Relaxed surfaces of Rh3Te8 (R-3)

Miller indices refer to the conventional cell with roughly a = 9.3 Å, c = 11.1 Å. A slab's termination, or an adsorbate's site, needn't be the most stable one. Unless it was free, the lattice is the bulk crystal's, which may come from another functional.

A (10-11) slab with O added as an adsorbate (1 O, 6 Rh and 16 Te atoms), relaxed in RPBE with the first 15 atoms held:
23
Lattice="6.591 0 0 -0.0924 6.5903 0 0 0 25.9334" pbc="T T F"
Te 2.047 4.133 5.826
Te 0.721 0.739 5.97
Te 4.08 2.101 6.201
Rh 6.425 3.094 6.851
Rh 2.946 6.393 6.887
Te 5.46 5.554 7.532
Te 0.522 2.228 9.218
Te 2.119 5.545 9.25
Rh 6.268 6.356 10.071
Te 3.918 0.577 10.892
Te 5.515 3.894 10.924
Te 0.648 0.657 12.51
Te 2.221 3.949 12.566
Rh 6.36 3.108 13.366
Rh 3.018 6.403 13.366
Te 3.913 2.244 14.24
Te 5.434 5.522 14.152
Te 0.68 2.367 15.849
Te 2.098 5.561 15.756
Rh 6.272 6.486 16.36
O 2.746 6.583 17.349
Te 4.452 1.235 17.444
Te 6.001 4.171 17.665

A (10-11) slab with O added as an adsorbate (1 O, 6 Rh and 16 Te atoms), relaxed in RPBE with the first 15 atoms held:
23
Lattice="6.591 0 0 -0.0924 6.5903 0 0 0 25.9334" pbc="T T F"
Te 2.047 4.133 5.826
Te 0.721 0.739 5.97
Te 4.08 2.101 6.201
Rh 6.425 3.094 6.851
Rh 2.946 6.393 6.887
Te 5.46 5.554 7.532
Te 0.522 2.228 9.218
Te 2.119 5.545 9.25
Rh 6.268 6.356 10.071
Te 3.918 0.577 10.892
Te 5.515 3.894 10.924
Te 0.648 0.657 12.51
Te 2.221 3.949 12.566
Rh 6.36 3.108 13.366
Rh 3.018 6.403 13.366
Te 3.898 2.257 14.213
Te 5.469 5.529 14.185
Te 0.697 2.504 15.855
Te 2.294 5.79 15.92
Rh 6.368 6.587 16.373
Te 4.196 1.002 17.221
Te 6.004 4.416 17.777
O 0.882 4.609 18.887

A (10-11) slab with O added as an adsorbate (1 O, 6 Rh and 16 Te atoms), relaxed in RPBE with the first 14 atoms held:
23
Lattice="6.591 0 0 -0.0924 6.5903 0 0 0 25.9334" pbc="T T F"
Te 5.671 4.237 5.899
Te 4.089 0.931 6.089
Rh 6.303 6.573 6.986
Te 0.613 2.468 7.526
Te 2.229 5.793 7.509
Te 5.481 5.559 9.211
Te 3.908 2.266 9.268
Rh 6.36 3.108 10.068
Rh 3.018 6.403 10.068
Te 0.648 0.657 10.924
Te 2.221 3.949 10.867
Te 3.918 0.577 12.542
Te 5.515 3.894 12.51
Rh 6.268 6.356 13.362
Te 0.497 2.234 14.174
Te 2.135 5.562 14.196
Te 5.496 5.59 15.846
Rh 2.933 6.445 16.529
Rh 6.478 3.141 16.564
Te 4.056 2.259 16.894
Te 0.669 0.777 17.48
Te 2.009 4.235 17.777
O 3.977 0.888 18.261

A (10-11) slab (6 Rh and 16 Te atoms), relaxed in RPBE with the first 15 atoms held:
22
Lattice="6.591 0 0 -0.0924 6.5903 0 0 0 25.9334" pbc="T T F"
Te 2.047 4.133 5.826
Te 0.721 0.739 5.97
Te 4.08 2.101 6.201
Rh 6.425 3.094 6.851
Rh 2.946 6.393 6.887
Te 5.46 5.554 7.532
Te 0.522 2.228 9.218
Te 2.119 5.545 9.25
Rh 6.268 6.356 10.071
Te 3.918 0.577 10.892
Te 5.515 3.894 10.924
Te 0.648 0.657 12.51
Te 2.221 3.949 12.566
Rh 6.36 3.108 13.366
Rh 3.018 6.403 13.366
Te 3.906 2.262 14.2
Te 5.472 5.553 14.175
Te 0.623 2.451 15.9
Te 2.223 5.784 15.913
Rh 6.295 6.553 16.423
Te 4.096 0.932 17.315
Te 5.697 4.221 17.533

A (10-11) slab with OH added as an adsorbate (1 H, 1 O, 6 Rh and 16 Te atoms), relaxed in RPBE with the first 15 atoms held:
24
Lattice="6.591 0 0 -0.0924 6.5903 0 0 0 25.9334" pbc="T T F"
Te 2.047 4.133 5.826
Te 0.721 0.739 5.97
Te 4.08 2.101 6.201
Rh 6.425 3.094 6.851
Rh 2.946 6.393 6.887
Te 5.46 5.554 7.532
Te 0.522 2.228 9.218
Te 2.119 5.545 9.25
Rh 6.268 6.356 10.071
Te 3.918 0.577 10.892
Te 5.515 3.894 10.924
Te 0.648 0.657 12.51
Te 2.221 3.949 12.566
Rh 6.36 3.108 13.366
Rh 3.018 6.403 13.366
Te 3.938 2.254 14.176
Te 5.464 5.561 14.189
Te 0.579 2.443 15.887
Te 2.179 5.811 15.889
Rh 6.242 6.546 16.486
Te 4.131 0.932 17.438
Te 5.849 4.195 17.658
O 3.781 6.4 19.124
H 3.044 0.101 19.547

A (10-11) slab with OH added as an adsorbate (1 H, 1 O, 6 Rh and 16 Te atoms), relaxed in RPBE with the first 15 atoms held:
24
Lattice="6.591 0 0 -0.0924 6.5903 0 0 0 25.9334" pbc="T T F"
Te 2.047 4.133 5.826
Te 0.721 0.739 5.97
Te 4.08 2.101 6.201
Rh 6.425 3.094 6.851
Rh 2.946 6.393 6.887
Te 5.46 5.554 7.532
Te 0.522 2.228 9.218
Te 2.119 5.545 9.25
Rh 6.268 6.356 10.071
Te 3.918 0.577 10.892
Te 5.515 3.894 10.924
Te 0.648 0.657 12.51
Te 2.221 3.949 12.566
Rh 6.36 3.108 13.366
Rh 3.018 6.403 13.366
Te 3.932 2.259 14.176
Te 5.463 5.559 14.198
Te 0.553 2.404 15.883
Te 2.189 5.811 15.879
Rh 6.243 6.518 16.501
Te 4.123 0.871 17.481
Te 6.022 4.195 17.753
H 3.809 5.534 19.086
O 3.502 6.46 19.155

A (10-11) slab with OH added as an adsorbate (1 H, 1 O, 6 Rh and 16 Te atoms), relaxed in RPBE with the first 14 atoms held:
24
Lattice="6.591 0 0 -0.0924 6.5903 0 0 0 25.9334" pbc="T T F"
Te 5.671 4.237 5.899
Te 4.089 0.931 6.089
Rh 6.303 6.573 6.986
Te 0.613 2.468 7.526
Te 2.229 5.793 7.509
Te 5.481 5.559 9.211
Te 3.908 2.266 9.268
Rh 6.36 3.108 10.068
Rh 3.018 6.403 10.068
Te 0.648 0.657 10.924
Te 2.221 3.949 10.867
Te 3.918 0.577 12.542
Te 5.515 3.894 12.51
Rh 6.268 6.356 13.362
Te 2.093 5.465 14.091
Te 0.54 2.252 14.198
Te 5.423 5.513 15.848
Te 3.834 2.164 15.99
Rh 2.869 6.289 16.471
Rh 6.326 2.987 16.591
Te 0.634 0.624 17.445
Te 2.13 3.92 17.455
O 5.86 3.731 18.498
H 5.681 2.978 19.087

A (10-11) slab (6 Rh and 16 Te atoms), relaxed in r2SCAN+rVV10 with the first 11 atoms held:
22
Lattice="6.4605 0 0 -0.0863 6.4599 0 0 0 25.7091" pbc="T T F"
Te 3.834 2.232 10.417
Te 5.378 5.45 10.388
Rh 6.245 3.055 11.234
Rh 2.971 6.285 11.234
Te 0.651 0.66 12.08
Te 2.195 3.878 12.05
Te 5.385 3.82 13.629
Te 3.848 0.609 13.666
Rh 6.158 6.241 14.463
Te 0.557 2.202 15.297
Te 2.094 5.414 15.261
Te 5.526 4.122 7.145
Te 3.979 0.883 7.312
Rh 6.189 6.416 8.203
Te 0.625 2.398 8.735
Te 2.191 5.616 8.726
Te 5.348 5.449 16.982
Te 3.808 2.211 17.2
Rh 6.266 3.016 17.622
Rh 2.866 6.252 17.584
Te 0.657 0.713 18.535
Te 2.056 3.97 18.581

A (10-11) slab (12 Rh and 32 Te atoms), relaxed in r2SCAN+rVV10 with the first 14 atoms held:
44
Lattice="6.4605 0 0 -0.1726 12.9199 0 0 0 27.2949" pbc="T T F"
Te 0.651 0.66 12.08
Te 2.195 3.878 12.05
Te 0.565 7.12 12.08
Te 2.108 10.338 12.05
Te 5.385 3.82 13.629
Te 5.299 10.28 13.629
Te 3.848 0.609 13.666
Te 3.762 7.069 13.666
Rh 6.158 6.241 14.463
Rh 6.072 12.701 14.463
Te 0.557 2.202 15.297
Te 2.094 5.414 15.261
Te 0.471 8.662 15.297
Te 2.008 11.874 15.261
Te 4.13 0.688 7.227
Te 5.088 4.285 7.36
Rh 6.267 6.394 8.328
Rh 6.361 0.186 8.352
Te 0.557 2.582 8.7
Te 2.193 5.663 8.671
Te 0.122 8.867 8.735
Te 2.087 12.151 8.761
Te 3.728 8.706 10.313
Te 3.806 2.229 10.409
Te 5.29 11.912 10.422
Te 5.385 5.46 10.457
Rh 6.249 3.067 11.212
Rh 2.984 6.261 11.186
Rh 6.128 9.545 11.265
Rh 2.907 12.739 11.254
Te 3.615 8.649 16.822
Te 5.375 5.433 16.935
Te 5.234 11.87 16.968
Te 3.781 2.188 17.155
Rh 6.243 2.981 17.609
Rh 2.901 6.288 17.647
Rh 2.748 12.681 17.585
Rh 6.03 9.375 17.674
Te 0.613 0.673 18.534
Te 1.973 10.331 18.475
Te 2.054 3.917 18.602
Te 0.564 7.08 18.601
Te 3.811 6.873 20.12
Te 4.958 9.389 20.116

A (11-20) slab (18 Rh and 48 Te atoms), relaxed in r2SCAN+rVV10:
66
Lattice="6.4605 0 0 -0.3452 18.1473 0 0 0 28.136" pbc="T T F"
Te 5.462 3.521 7.232
Te 0.835 5.745 7.265
Rh 3.199 4.762 7.629
Te 4.13 16.498 8.105
Te 0.159 18.114 8.082
Te 4.086 7.093 8.247
Te 0.607 9.19 8.319
Te 2.143 12.485 9.141
Te 2.234 3.228 9.299
Rh 6.283 2.193 9.431
Te 3.942 1.022 9.534
Rh -0.057 6.872 9.512
Te 3.854 10.306 9.49
Rh -0.139 11.317 9.639
Rh 6.132 15.993 9.632
Te 2.118 15.911 10.414
Te 2.379 6.888 10.534
Te 5.359 13.634 10.508
Te 5.555 4.529 10.569
Te 0.745 1.13 11.758
Te 5.512 7.928 11.79
Rh 3.104 9.105 11.783
Te 0.688 10.261 11.783
Te 5.266 16.954 11.83
Rh 2.837 18.113 11.785
Te 3.961 2.273 12.944
Te 0.67 4.539 12.892
Te 3.895 11.393 12.93
Te 0.546 13.677 12.85
Te 2.294 7.953 14.045
Rh 6.365 2.249 14.072
Te 3.907 5.657 14.091
Rh -0.129 6.805 14.068
Rh -0.163 11.361 14.064
Te 3.746 14.732 14.065
Rh -0.302 15.879 14.068
Te 2.11 17.026 14.071
Te 2.306 2.218 15.206
Te 5.531 9.072 15.244
Te 2.24 11.338 15.192
Te 5.311 18.081 15.286
Te 0.69 5.682 16.346
Te 0.59 14.804 16.306
Te 5.513 3.349 16.353
Rh 3.098 4.505 16.353
Te 5.456 12.48 16.378
Rh 3.019 13.645 16.351
Te 3.822 6.723 17.602
Te 0.647 9.082 17.567
Te 0.497 18.124 17.628
Te 3.739 15.847 17.722
Rh 6.34 2.293 18.497
Rh -0.276 15.764 18.504
Te 2.348 3.305 18.646
Rh 6.259 6.738 18.624
Te 2.26 12.589 18.603
Rh -0.081 11.417 18.705
Te 3.967 10.382 18.837
Te 4.059 1.126 18.995
Te 5.595 4.421 19.817
Te 2.115 6.518 19.889
Te 1.727 15.26 20.031
Te 5.697 13.644 20.054
Rh 3.002 8.848 20.507
Te 5.367 7.865 20.871
Te 0.74 10.09 20.904

A (02-21) slab (9 Rh and 24 Te atoms), relaxed in r2SCAN+rVV10 with the first 14 atoms held:
33
Lattice="9.0753 0 0 -4.4148 7.9291 0 0 0 25.5585" pbc="T T F"
Te 6.742 0.024 10.916
Te 3.382 2.012 10.896
Te -1.173 6.023 10.878
Te 1.033 0.727 11.842
Te 6.748 2.716 11.821
Te 1.173 4.645 11.86
Te 4.548 5.343 12.789
Rh -0.061 2.703 13.242
Rh -2.269 6.668 13.242
Rh 2.269 6.668 13.242
Te 4.405 0.064 13.695
Te 7.78 0.761 14.624
Te -1.156 4.679 14.642
Te 2.205 2.691 14.662
Te -1.302 5.03 7.34
Te -1.878 7.824 7.719
Te 1.27 5.997 8.135
Te 5.117 2.355 8.282
Te 0.075 2.636 8.896
Rh 4.455 0.021 9.564
Rh -2.218 4.005 9.568
Rh 2.236 3.994 9.611
Te 4.554 5.37 9.936
Te 2.11 5.419 15.582
Te -3.364 7.288 15.581
Te 5.631 3.479 15.731
Te 4.416 0.174 16.548
Rh 2.149 1.396 16.836
Rh 6.687 1.387 16.843
Rh 4.352 5.416 16.856
Te -0.098 1.888 18.06
Te 3.036 3.494 18.224
Te 3.246 7.321 18.326

A (21-31) slab (12 Rh and 32 Te atoms), relaxed in r2SCAN+rVV10 with the first 18 atoms held:
44
Lattice="6.4605 0 0 -0.2589 14.3664 0 0 0 27.423" pbc="T T F"
Te 0.737 3.952 11.54
Te 5.472 7.472 11.503
Te 2.181 9.629 12.244
Te 3.748 13.205 12.252
Rh 6.158 14.307 12.611
Te 2.367 1.043 12.971
Te 3.935 4.62 12.979
Te 0.644 6.776 13.72
Te 5.378 10.296 13.683
Rh 6.331 4.239 14.064
Rh 2.971 11.422 14.064
Te 5.558 1.702 14.407
Te 0.565 12.548 14.444
Te 2.267 3.859 15.148
Te 3.834 7.435 15.156
Rh 6.245 8.537 15.516
Te 2.195 9.64 15.875
Te 3.762 13.216 15.883
Te 4.435 2.627 7.168
Te 0.425 4.075 7.731
Rh 6.398 1.537 8.496
Te 5.293 13.482 8.575
Te 2.404 1.269 9.124
Te 3.876 4.729 9.438
Te 2.126 6.866 9.663
Rh 6.305 5.608 9.778
Te 3.879 10.487 10.158
Te 0.489 12.546 10.668
Te 5.577 1.726 10.864
Rh 3.151 2.802 11.15
Rh 6.198 10.069 11.295
Te 0.735 1.022 16.629
Te 5.507 4.63 16.679
Rh 3.026 5.638 16.844
Rh 6.14 12.856 16.905
Te 0.69 6.867 17.329
Te 5.39 10.285 17.325
Te 2.044 12.351 17.99
Rh -0.017 2.791 18.346
Te 2.172 4.132 18.781
Rh 3.144 0.038 19.279
Te 4.211 2.299 19.417
Te 5.22 13.255 19.353
Te 0.879 0.938 20.062
